Relaxed structures from a DFT study of an adlayer of acac on Al/Co-terminated CoAl(110)

They can include metastable forms and reference structures, such as a clean host or a free molecule. Learned potentials proposed many of the starting structures, and made any amorphous part.

A slab (Al32C15Co32H21O6), relaxed in rev-vdW-DF2 with the first 32 atoms held:
106
Lattice="9.8332 0 0 -3.2777 9.2708 0 0 0 25" pbc="T T F"
Al 0 0 6
Co 2.458 0 6
Al 4.917 0 6
Co 7.375 0 6
Co -0.819 2.318 6
Al 1.639 2.318 6
Co 4.097 2.318 6
Al 6.555 2.318 6
Al -1.639 4.635 6
Co 0.819 4.635 6
Al 3.278 4.635 6
Co 5.736 4.635 6
Co -2.458 6.953 6
Al 0 6.953 6
Co 2.458 6.953 6
Al 4.917 6.953 6
Co 0.819 1.159 8.007
Al 3.278 1.159 8.007
Co 5.736 1.159 8.007
Al 8.194 1.159 8.007
Al 0 3.477 8.007
Co 2.458 3.477 8.007
Al 4.917 3.477 8.007
Co 7.375 3.477 8.007
Co -0.819 5.794 8.007
Al 1.639 5.794 8.007
Co 4.097 5.794 8.007
Al 6.555 5.794 8.007
Al -1.639 8.112 8.007
Co 0.819 8.112 8.007
Al 3.278 8.112 8.007
Co 5.736 8.112 8.007
Al 0.017 0.001 10.024
Co 2.482 0.024 10.037
Co -0.818 2.315 10.033
Al 1.638 2.301 10.005
Co 4.102 2.313 10.042
Al 6.556 2.292 10.012
Co 0.836 4.63 10.029
Co 5.779 4.614 10.023
Al -1.642 4.657 10.044
Al 3.302 4.651 9.974
Al -0.024 6.936 10.005
Co 2.436 6.942 9.952
Al 4.927 6.935 9.968
Co 7.356 6.939 9.994
Al 1.646 9.26 10.001
Co 4.118 9.265 10.03
Co 2.536 3.425 11.94
Co 4.133 5.825 11.861
Co 5.791 7.946 11.918
Co 0.833 8.037 11.905
Co 5.826 1.057 11.994
Co 7.439 3.313 11.995
Al -0.02 3.483 12.043
Al 4.908 3.521 12.042
Co -0.877 5.823 12.015
Al 3.287 8.043 11.99
Al -1.667 8.118 11.976
Al 8.378 1.077 12.121
Co 0.944 1.184 12.052
Al 1.67 5.809 12.07
Al 3.454 1.139 12.176
Al 6.237 5.93 13.216
O 1.292 4.285 13.303
O 6.197 3.982 13.419
O 8.002 0.278 13.743
C 2.081 3.215 13.827
C 6.612 0.362 13.877
O 3.093 0.58 13.893
C 6.018 1.673 13.886
C 1.178 2.045 13.921
C 6.937 2.833 13.853
O -1.765 5.895 13.911
C 1.725 0.735 14.007
H 5.119 1.782 14.509
H 0.267 2.208 14.514
H 0.474 6.885 14.625
H 3.101 7.581 14.618
H -1.944 8.029 14.72
H 3.499 4.516 14.816
O 5.555 6.165 14.937
C 2.789 8.611 14.855
H 1.694 8.677 14.904
C 2.91 3.609 15.02
H -1.245 3.706 15.001
C -2.198 9.056 14.969
H 6.542 9.155 14.974
C 7.763 2.995 15.104
C -1.385 6.035 15.159
H 3.589 2.787 15.288
H 0.604 5.256 15.28
H 8.178 2.01 15.359
C 0.069 6.21 15.402
H 7.119 3.322 15.941
H 2.253 3.789 15.895
H 3.211 8.857 15.85
H -1.792 9.258 15.981
C 6.15 6.128 16.083
C 7.538 6.068 16.227
H 0.268 6.614 16.404
H -1.877 6.131 17.23
H 4.625 7.1 17.214
H 4.559 5.333 17.264
C 5.248 6.194 17.279
H 5.803 6.196 18.225

A slab (Al32C20Co32H28O8), relaxed in rev-vdW-DF2 with the first 32 atoms held:
120
Lattice="9.8332 0 0 -3.2777 9.2708 0 0 0 25" pbc="T T F"
Al 0 0 6
Co 2.458 0 6
Al 4.917 0 6
Co 7.375 0 6
Co -0.819 2.318 6
Al 1.639 2.318 6
Co 4.097 2.318 6
Al 6.555 2.318 6
Al -1.639 4.635 6
Co 0.819 4.635 6
Al 3.278 4.635 6
Co 5.736 4.635 6
Co -2.458 6.953 6
Al 0 6.953 6
Co 2.458 6.953 6
Al 4.917 6.953 6
Co 0.819 1.159 8.007
Al 3.278 1.159 8.007
Co 5.736 1.159 8.007
Al 8.194 1.159 8.007
Al 0 3.477 8.007
Co 2.458 3.477 8.007
Al 4.917 3.477 8.007
Co 7.375 3.477 8.007
Co -0.819 5.794 8.007
Al 1.639 5.794 8.007
Co 4.097 5.794 8.007
Al 6.555 5.794 8.007
Al -1.639 8.112 8.007
Co 0.819 8.112 8.007
Al 3.278 8.112 8.007
Co 5.736 8.112 8.007
Al -0.014 6.934 9.937
Al 0.008 0.014 9.996
Co 2.47 0.014 9.992
Al 4.923 0.02 9.972
Co 7.361 0.012 9.98
Al 1.64 2.304 10.003
Co -0.818 2.35 10.028
Co 0.814 4.627 10.002
Al 3.297 4.635 10.008
Co 2.44 6.927 9.99
Al 4.924 6.934 10.02
Co 7.357 6.936 10.014
Co 4.128 2.299 10.057
Al 6.548 2.346 10.053
Co 5.754 4.642 10.106
Al 8.184 4.642 10.062
Co 0.744 8.101 11.841
Al 8.182 1.15 11.918
Co 2.461 3.446 11.878
Co -0.83 5.938 11.901
Al 3.266 8.055 11.901
Co 5.729 8.151 11.932
Co 5.77 1.028 12.049
Co 4.119 5.808 12.044
Al -1.666 8.169 11.955
Co 0.811 1.148 12.063
Al 3.252 1.164 12.134
Al 0.077 3.454 12.078
Al 4.847 3.511 12.1
Co 7.383 3.503 12.11
Al 1.661 5.683 12.062
Al 6.575 5.928 12.422
O 0.472 6.086 13.515
O 4.487 1.187 13.604
O -1.054 3.469 13.595
O 5.998 3.492 13.614
C 1.767 8.093 13.559
C 0.457 7.486 13.705
H 5.987 8.26 13.701
H 2.575 7.406 13.866
C 5.363 0.204 13.953
O 0.951 1.15 14.042
O 3.846 5.867 14.003
H 8.12 0.413 14.073
O 6.85 6.065 14.305
C 5.621 9.017 14.474
H -1.466 7.657 14.662
C -0.434 7.993 14.796
H -0.417 9.089 14.844
C 0.244 0.539 14.929
C 6.133 3.317 14.897
C -1.193 3.451 14.888
H 4.023 3.545 15.155
C 5.956 0.247 15.346
H 0.888 3.115 15.3
C 3.949 5.997 15.262
H 5.18 8.421 15.273
C 7.396 3.278 15.504
H 0.298 4.765 15.512
H 1.806 6.104 15.492
C 6.461 6.137 15.538
H 3.225 8.587 15.529
H 6.624 1.083 15.566
C 4.893 3.173 15.705
C 0.039 3.709 15.675
H -0.073 7.606 15.767
H 4.661 2.126 15.911
C 5.147 6.175 15.987
H 5.111 0.261 16.059
C 2.69 5.869 16.091
C 0.478 0.55 16.313
H -1.357 5.833 16.264
H 2.595 4.824 16.435
O 2.494 1.795 16.481
H 7.404 3.2 16.592
C 7.522 6.231 16.612
H -0.106 3.519 16.745
H 4.988 3.674 16.676
H 9.585 -0.001 16.913
H -2.164 7.287 16.89
C 1.578 1.134 17.012
H 2.725 6.512 16.983
H 5.026 6.244 17.07
H 7.203 5.689 17.514
C 1.642 0.899 18.519
H 2.518 0.27 18.745
H 0.744 0.413 18.927
H 1.8 1.861 19.027

A slab (Al32C20Co32H28O8), relaxed in rev-vdW-DF2 with the first 32 atoms held:
120
Lattice="9.8332 0 0 -3.2777 9.2708 0 0 0 25" pbc="T T F"
Al 0 0 6
Co 2.458 0 6
Al 4.917 0 6
Co 7.375 0 6
Co -0.819 2.318 6
Al 1.639 2.318 6
Co 4.097 2.318 6
Al 6.555 2.318 6
Al -1.639 4.635 6
Co 0.819 4.635 6
Al 3.278 4.635 6
Co 5.736 4.635 6
Co -2.458 6.953 6
Al 0 6.953 6
Co 2.458 6.953 6
Al 4.917 6.953 6
Co 0.819 1.159 8.007
Al 3.278 1.159 8.007
Co 5.736 1.159 8.007
Al 8.194 1.159 8.007
Al 0 3.477 8.007
Co 2.458 3.477 8.007
Al 4.917 3.477 8.007
Co 7.375 3.477 8.007
Co -0.819 5.794 8.007
Al 1.639 5.794 8.007
Co 4.097 5.794 8.007
Al 6.555 5.794 8.007
Al -1.639 8.112 8.007
Co 0.819 8.112 8.007
Al 3.278 8.112 8.007
Co 5.736 8.112 8.007
Al -0.014 6.934 9.937
Al 0.008 0.014 9.996
Co 2.47 0.015 9.992
Al 4.923 0.02 9.972
Co 7.361 0.013 9.98
Al 1.64 2.304 10.004
Co -0.818 2.351 10.028
Co 0.814 4.628 10.002
Al 3.297 4.635 10.008
Co 2.44 6.927 9.99
Al 4.924 6.934 10.021
Co 7.357 6.936 10.014
Co 4.128 2.299 10.057
Al 6.548 2.347 10.053
Co 5.753 4.642 10.106
Al 8.184 4.642 10.062
Co 0.744 8.101 11.842
Al 8.182 1.151 11.918
Co 2.46 3.447 11.879
Co -0.831 5.938 11.901
Al 3.266 8.055 11.901
Co 5.729 8.152 11.932
Co 5.77 1.029 12.049
Co 4.119 5.808 12.044
Al -1.666 8.169 11.955
Co 0.811 1.149 12.063
Al 3.252 1.164 12.134
Al 0.077 3.455 12.078
Al 4.847 3.511 12.1
Co 7.383 3.504 12.11
Al 1.661 5.683 12.062
Al 6.575 5.928 12.423
O 0.472 6.087 13.515
O 4.488 1.188 13.603
O -1.055 3.47 13.595
O 5.997 3.493 13.614
C 1.767 8.093 13.559
C 0.458 7.487 13.706
H 5.991 8.261 13.701
H 2.575 7.406 13.865
C 5.364 0.205 13.952
O 0.952 1.152 14.042
O 3.847 5.867 14.003
H 8.122 0.413 14.072
O 6.85 6.066 14.306
C 5.624 9.017 14.474
H -1.466 7.659 14.663
C -0.432 7.994 14.797
H -0.416 9.091 14.845
C 0.246 0.541 14.929
C 6.132 3.318 14.897
C -1.194 3.453 14.888
H 4.022 3.547 15.156
C 5.958 0.247 15.345
H 0.886 3.119 15.299
C 3.949 5.997 15.262
H 5.182 8.42 15.273
C 7.394 3.28 15.504
H 0.295 4.768 15.511
H 1.806 6.104 15.491
C 6.461 6.137 15.539
H 3.228 8.588 15.527
H 6.626 1.084 15.565
C 4.892 3.173 15.705
C 0.038 3.712 15.674
H -0.072 7.608 15.768
H 4.66 2.126 15.908
C 5.147 6.174 15.988
H 5.114 0.261 16.059
C 2.689 5.868 16.091
C 0.479 0.552 16.313
H -1.357 5.835 16.266
H 2.594 4.823 16.434
O 2.491 1.803 16.482
H 7.403 3.202 16.592
C 7.521 6.233 16.613
H -0.108 3.523 16.745
H 4.987 3.672 16.677
H 9.586 0.001 16.913
H -2.165 7.29 16.889
C 1.575 1.142 17.014
H 2.724 6.511 16.982
H 5.025 6.243 17.071
H 7.202 5.692 17.515
C 1.631 0.922 18.523
H 2.548 0.364 18.769
H 0.764 0.376 18.921
H 1.707 1.898 19.025

A slab (Al32C20Co32H28O8), relaxed in rev-vdW-DF2 with the first 32 atoms held:
120
Lattice="9.8332 0 0 -3.2777 9.2708 0 0 0 25" pbc="T T F"
Al 0 0 6
Co 2.458 0 6
Al 4.917 0 6
Co 7.375 0 6
Co -0.819 2.318 6
Al 1.639 2.318 6
Co 4.097 2.318 6
Al 6.555 2.318 6
Al -1.639 4.635 6
Co 0.819 4.635 6
Al 3.278 4.635 6
Co 5.736 4.635 6
Co -2.458 6.953 6
Al 0 6.953 6
Co 2.458 6.953 6
Al 4.917 6.953 6
Co 0.819 1.159 8.007
Al 3.278 1.159 8.007
Co 5.736 1.159 8.007
Al 8.194 1.159 8.007
Al 0 3.477 8.007
Co 2.458 3.477 8.007
Al 4.917 3.477 8.007
Co 7.375 3.477 8.007
Co -0.819 5.794 8.007
Al 1.639 5.794 8.007
Co 4.097 5.794 8.007
Al 6.555 5.794 8.007
Al -1.639 8.112 8.007
Co 0.819 8.112 8.007
Al 3.278 8.112 8.007
Co 5.736 8.112 8.007
Al 3.247 4.614 9.949
Al 4.942 6.977 9.939
Co 2.473 0.002 10.032
Al 4.911 0.006 10.02
Co 7.384 0.03 10.021
Al 9.827 0.004 10.021
Al 1.617 2.317 9.992
Co 4.069 2.305 10.018
Al 6.581 2.315 10.044
Co 0.808 4.607 10.046
Co 5.755 4.652 9.984
Al -0.009 6.948 10.012
Co -2.441 6.953 10.015
Co 2.455 6.951 9.965
Co 8.998 2.319 10.088
Al -1.618 4.602 10.064
Co 4.081 5.844 11.803
Co 0.759 1.256 11.897
Al 4.951 3.49 11.875
Al 3.247 8.106 11.947
Co 5.651 8.076 11.916
Co 5.749 1.108 11.989
Co 2.483 3.463 11.993
Co -0.798 5.811 12.012
Al 1.634 5.816 11.97
Al 6.676 5.775 12.019
Co 0.805 8.073 11.994
Co 7.389 3.428 12.108
Al -1.659 8.191 12.079
Al 3.268 1.189 12.156
Al 8.157 1.077 12.476
Al -0.045 3.478 12.628
O 1.912 4.731 13.484
C 4.356 4.81 13.501
O 5.895 6.664 13.491
O 4.713 1.174 13.734
C 4.573 6.235 13.672
C 3.097 4.106 13.794
H 5.24 4.209 13.818
O 0.971 7.673 13.916
C -0.925 6.16 14.029
O -1.905 8.348 13.953
O 6.962 3.678 14.175
O 7.995 0.915 14.349
O 0.11 3.089 14.527
H -1.109 5.263 14.627
C 0.336 6.779 14.553
C -1.778 7.251 14.591
H 3.709 8 14.577
C 3.844 6.933 14.766
H 2.86 6.487 14.874
C 4.834 0.805 14.971
H 2.239 2.631 15.049
H 2.687 0.529 15.106
C 3.05 3.353 15.067
H 4.006 2.863 15.227
C 7.111 3.787 15.431
C 7.391 0.7 15.455
C 6.012 0.688 15.725
C -0.305 3.093 15.74
H 4.385 6.812 15.723
C 3.571 0.512 15.753
H 5.233 4.848 15.788
H 2.909 4.061 15.906
H 1.261 5.373 15.851
C 0.812 6.375 15.926
H 6.429 7.35 15.944
C -2.319 7.211 15.988
C 8.274 3.504 16.177
H 0.37 8.799 16.227
H 9.314 0.335 16.344
C 5.938 4.198 16.309
H 1.564 7.069 16.322
H 1.19 1.739 16.542
H -2.098 6.264 16.49
C 8.261 0.301 16.631
H 3.446 1.243 16.567
H 5.405 3.291 16.634
H -0.023 6.287 16.635
H -1.903 8.045 16.578
H 5.802 0.425 16.766
C 0.633 2.634 16.846
H 4.734 8.549 16.954
H 1.368 3.413 17.09
H 6.294 4.707 17.215
H 8.143 3.541 17.26
H 8.083 0.963 17.489
H 0.071 2.407 17.759

A slab (Al32C20Co32H28O8), relaxed in rev-vdW-DF2 with the first 32 atoms held:
120
Lattice="9.8332 0 0 -3.2777 9.2708 0 0 0 25" pbc="T T F"
Al 0 0 6
Co 2.458 0 6
Al 4.917 0 6
Co 7.375 0 6
Co -0.819 2.318 6
Al 1.639 2.318 6
Co 4.097 2.318 6
Al 6.555 2.318 6
Al -1.639 4.635 6
Co 0.819 4.635 6
Al 3.278 4.635 6
Co 5.736 4.635 6
Co -2.458 6.953 6
Al 0 6.953 6
Co 2.458 6.953 6
Al 4.917 6.953 6
Co 0.819 1.159 8.007
Al 3.278 1.159 8.007
Co 5.736 1.159 8.007
Al 8.194 1.159 8.007
Al 0 3.477 8.007
Co 2.458 3.477 8.007
Al 4.917 3.477 8.007
Co 7.375 3.477 8.007
Co -0.819 5.794 8.007
Al 1.639 5.794 8.007
Co 4.097 5.794 8.007
Al 6.555 5.794 8.007
Al -1.639 8.112 8.007
Co 0.819 8.112 8.007
Al 3.278 8.112 8.007
Co 5.736 8.112 8.007
Al 0.013 6.955 9.934
Co 2.46 0.009 9.999
Al 4.937 0.01 9.963
Al 1.637 2.291 10.037
Co 4.079 2.322 9.992
Al 6.592 2.314 9.995
Co 9.008 2.289 10.041
Co 0.84 4.625 9.997
Al 3.278 4.641 10.018
Al 8.187 4.616 9.965
Co 5.75 4.664 10.001
Co 7.352 6.936 10
Co 2.465 6.967 10.088
Al 4.887 6.969 10.077
Co 4.099 9.259 10.079
Al 6.533 9.268 10.061
Co 5.788 1.088 11.846
Co -0.779 5.764 11.843
Al 0.073 3.45 11.932
Al 5.045 3.423 11.871
Al -1.68 8.116 11.894
Co 0.757 8.169 11.861
Co 2.526 3.401 12.027
Co 7.473 3.541 12
Al 1.591 5.796 12.04
Al 3.301 1.144 12.062
Co 4.097 5.68 12.096
Al 6.497 5.819 12.063
Co 5.691 8.094 12.119
Co 0.818 1.124 12.153
Al 8.224 1.12 12.166
Al 3.304 8.092 12.686
O 4.598 1.793 13.377
O 1.982 4.678 13.444
O 1.45 7.186 13.377
C -0.985 6.88 13.524
C 3.688 2.909 13.631
O 7.344 5.01 13.55
O 7.833 2.122 13.68
C 4.325 4.321 13.665
C -1.158 5.451 13.747
C 0.229 7.709 13.738
H -1.889 7.452 13.837
C 3.223 5.244 13.882
O 6.007 7.597 14.083
O 0.715 0.972 14.29
H 5.155 4.467 14.364
O 3.267 8.705 14.493
H -0.055 3.793 14.664
H 4.313 0.044 14.888
C -0.42 4.801 14.886
C 0.238 8.573 14.94
H 2.77 1.566 14.996
C 7.828 2.225 14.986
C 3.036 2.614 14.961
H -0.734 9.067 14.988
H 2.124 3.2 15.111
H 5.734 2.406 15.203
H 0.449 5.409 15.153
H 6.627 3.927 15.283
C 3.075 5.782 15.283
H 2.387 6.628 15.349
C 5.915 7.571 15.355
C 0.247 1.179 15.452
C 6.64 2.877 15.601
H 4.04 6.075 15.697
C 3.708 8.71 15.703
C 8.853 1.802 15.793
H 3.744 2.83 15.784
H -1.08 4.734 15.766
H 2.674 4.974 15.915
H 6.771 5.7 15.92
H -1.872 6.996 15.864
H 0.361 7.954 15.851
C 6.927 6.764 16.143
C 4.913 8.174 16.131
H 5.379 0.716 16.442
H -1.715 9.095 16.576
C 1.047 0.78 16.692
H 6.659 2.825 16.696
C 2.797 9.225 16.799
H 1.81 1.544 16.911
H 8.673 1.921 16.862
H 6.803 6.913 17.223
H 5.07 8.164 17.21
H 2.199 8.382 17.188
H 6.663 0.356 17.635
H 0.386 0.709 17.565
